Relaxed surfaces of GaAs (P63mc)

Miller indices refer to the conventional cell with roughly a = 4.0 Å, c = 13.1 Å. A slab's termination, or an adsorbate's site, needn't be the most stable one. Unless it was free, the lattice is the bulk crystal's, which may come from another functional.

A (11-20) slab (24 As and 24 Ga atoms), relaxed in r2SCAN:
48
Lattice="6.9293 0 0 0 13.1247 0 0 0 23.9416" pbc="T T F"
As 6.765 2.511 6.715
As 0.164 9.073 6.715
As 2.376 5.721 6.796
As 4.554 12.283 6.796
Ga 6.639 0.207 7.397
Ga 0.291 6.769 7.397
Ga 1.909 3.46 7.467
Ga 5.02 10.022 7.467
Ga 5.79 3.229 8.872
Ga 3.412 6.491 8.89
Ga 1.139 9.791 8.872
Ga 3.517 13.053 8.89
As 3.47 2.392 8.99
As 5.736 5.697 8.979
As 3.459 8.954 8.99
As 1.193 12.259 8.979
As 6.915 2.408 10.926
As 0.015 8.97 10.926
Ga 2.307 3.222 11.011
As 2.303 5.695 10.951
Ga 6.916 6.516 10.996
Ga 4.623 9.784 11.011
As 4.627 12.257 10.951
Ga 0.014 13.078 10.996
Ga 5.771 3.222 12.931
Ga 3.451 6.516 12.946
Ga 1.158 9.784 12.931
Ga 3.478 13.078 12.946
As 3.45 2.408 13.016
As 5.767 5.695 12.991
As 3.479 8.97 13.016
As 1.162 12.257 12.991
As 0.006 2.392 14.952
As 2.272 5.697 14.963
As 6.924 8.954 14.952
As 4.658 12.259 14.963
Ga 2.325 3.229 15.07
Ga 6.877 6.491 15.052
Ga 4.604 9.791 15.07
Ga 0.052 13.053 15.052
Ga 3.174 0.207 16.544
Ga 5.374 3.46 16.475
Ga 3.755 6.769 16.544
Ga 1.555 10.022 16.475
As 5.84 5.721 17.146
As 1.089 12.283 17.146
As 3.3 2.511 17.227
As 3.629 9.073 17.227

A (21-30) slab (32 As and 32 Ga atoms), relaxed in r2SCAN:
64
Lattice="10.5847 0 0 0 13.1247 0 0 0 23.9796" pbc="T T F"
As 0.685 12.302 6.794
As 2.89 2.499 7.136
As 3.255 9.078 7.223
Ga 1.112 10.092 7.537
As 5.375 5.699 7.695
Ga 2.635 0.194 7.754
Ga 3.238 6.782 7.9
As 7.506 12.364 8.031
Ga 4.782 3.429 8.26
As 9.715 2.481 8.41
Ga 9.787 0.033 8.621
As 9.835 8.998 8.688
Ga 7.686 10.148 8.768
Ga 1.392 3.078 9.044
As 1.523 5.61 9.146
Ga 9.975 6.67 9.209
Ga 3.769 9.794 9.543
As 3.82 12.26 9.593
Ga 6.001 6.461 9.942
Ga 6.129 13.052 9.936
As 6.088 2.386 10.017
As 6.034 8.937 10.04
Ga 8.436 3.134 10.346
As 8.259 5.625 10.484
As 10.58 12.277 10.843
Ga 0.03 9.813 10.98
As 2.26 2.405 11.287
As 2.298 8.954 11.348
Ga 2.269 13.076 11.328
Ga 2.272 6.493 11.381
Ga 4.545 3.212 11.746
As 4.557 5.691 11.791
Ga 6.796 9.774 12.234
As 6.784 12.253 12.189
As 9.043 2.392 12.631
Ga 9.069 13.055 12.599
Ga 9.072 6.513 12.652
As 9.081 8.967 12.693
Ga 0.727 3.25 13
As 0.761 5.714 13.137
As 3.082 12.188 13.496
Ga 2.905 9.696 13.634
As 5.306 2.374 13.939
Ga 5.212 6.489 14.044
As 5.253 8.948 13.962
Ga 5.339 13.024 14.038
Ga 7.571 3.232 14.437
As 7.521 5.698 14.387
Ga 1.366 0.107 14.77
As 9.817 12.172 14.834
Ga 9.949 9.64 14.936
Ga 3.655 3.585 15.211
As 1.506 2.436 15.291
Ga 1.554 6.595 15.358
As 1.626 9.043 15.569
Ga 6.559 9.991 15.719
As 3.835 5.802 15.948
Ga 8.103 0.219 16.08
Ga 8.706 6.756 16.226
As 5.966 12.261 16.284
Ga 10.228 3.529 16.442
As 8.086 2.516 16.757
As 8.451 9.062 16.843
As 0.071 5.739 17.186

A (10-10) slab (12 As and 12 Ga atoms), relaxed in r2SCAN:
24
Lattice="4.0006 0 0 0 13.1247 0 0 0 23.1791" pbc="T T F"
As 0 12.399 6.706
Ga 0 10.225 7.494
As 2 2.49 7.811
Ga 2 0.048 7.955
As 2 9.007 8.133
Ga 2 6.678 8.652
Ga 0 2.945 9.101
As 0 5.544 9.305
As 2 12.286 10.346
Ga 2 9.836 10.562
As 0 2.387 11.529
Ga 0 13.057 11.525
Ga 0 6.495 11.654
As 0 8.949 11.65
Ga 2 3.273 12.617
As 2 5.724 12.833
As 0 12.107 13.874
Ga 0 9.507 14.078
Ga 2 0.116 14.527
As 2 2.445 15.046
Ga 2 6.611 15.224
As 2 9.053 15.368
Ga 0 3.663 15.685
As 0 5.837 16.473

A (10-16) slab (48 As and 48 Ga atoms), relaxed in r2SCAN with the first 32 atoms held:
96
Lattice="8.0013 0 0 0 24.5845 0 0 0 24.0401" pbc="T T F"
Ga 2 19.498 10.669
Ga 6.001 19.498 10.669
As 0 23.744 10.905
As 4.001 23.744 10.905
Ga 2 0.575 10.983
Ga 6.001 0.575 10.983
Ga 0 12.868 10.983
Ga 4.001 12.868 10.983
As 0 4.813 11.205
As 4.001 4.813 11.205
As 2 17.105 11.205
As 6.001 17.105 11.205
Ga 2 6.23 11.286
Ga 6.001 6.23 11.286
As 0 10.476 11.521
As 4.001 10.476 11.521
Ga 0 16.569 12.519
Ga 4.001 16.569 12.519
Ga 2 9.938 12.833
Ga 6.001 9.938 12.833
As 2 20.815 12.754
As 6.001 20.815 12.754
Ga 0 22.23 12.833
Ga 4.001 22.23 12.833
As 2 1.883 13.054
As 6.001 1.883 13.054
Ga 0 3.3 13.135
Ga 4.001 3.3 13.135
As 0 14.175 13.054
As 4.001 14.175 13.054
As 2 7.546 13.371
As 6.001 7.546 13.371
As 4 4.89 6.967
As 8 4.872 6.992
As 4.016 10.548 7.293
As 7.988 10.548 7.292
As 2.031 22.746 7.269
As 5.978 22.732 7.29
Ga 1.237 0.365 7.536
Ga 6.761 0.355 7.543
As 4.026 16.141 7.591
As 7.993 16.116 7.59
Ga 1.995 6.022 7.706
Ga 6.004 6.017 7.712
Ga 0.784 18.342 7.807
Ga 3.27 18.376 7.85
Ga 2.001 11.669 8.037
Ga 6.002 11.709 8.078
Ga 0.016 22.403 8.693
Ga 3.993 22.544 8.708
Ga 4.001 3.543 9.038
Ga 2.011 15.812 9.007
Ga 6.007 15.964 9.001
As 2.001 2.116 9.06
As 5.996 2.111 9.057
Ga 7.996 3.533 9.089
As 1.999 7.777 9.37
As 6.002 7.779 9.381
Ga 0 9.205 9.361
Ga 3.999 9.201 9.358
As 7.981 20.035 9.363
As 4.02 20.108 9.373
As 2.002 13.425 9.711
As 6.001 13.491 9.712
Ga 2 13.852 14.428
Ga 6.001 13.736 14.461
As 4.003 17.944 14.591
As 8 17.939 14.59
Ga 3.954 7.197 14.733
Ga 0.057 7.067 14.768
As 1.994 11.407 14.838
Ga 1.997 19.357 14.753
Ga 6.005 19.36 14.753
As 4 23.512 14.878
As 5.999 11.191 15
As 0.001 23.665 14.976
Ga 2.086 0.422 15.063
Ga 5.917 0.42 15.061
As 4.004 4.778 15.162
As 0.002 4.558 15.33
Ga 0.118 10.257 15.806
Ga 3.874 10.28 15.819
Ga 2.129 3.611 16.119
Ga 5.878 3.609 16.115
Ga 4.006 16.046 16.067
Ga 7.998 16.043 16.07
Ga 4.001 21.623 16.388
Ga 0.001 21.698 16.384
As 2.002 14.83 16.695
As 6.001 14.812 16.69
As 0.734 8.219 16.908
As 3.268 8.24 16.914
As 1.983 20.44 16.983
As 6.02 20.441 16.984
As 2.738 1.579 17.21
As 5.268 1.579 17.209
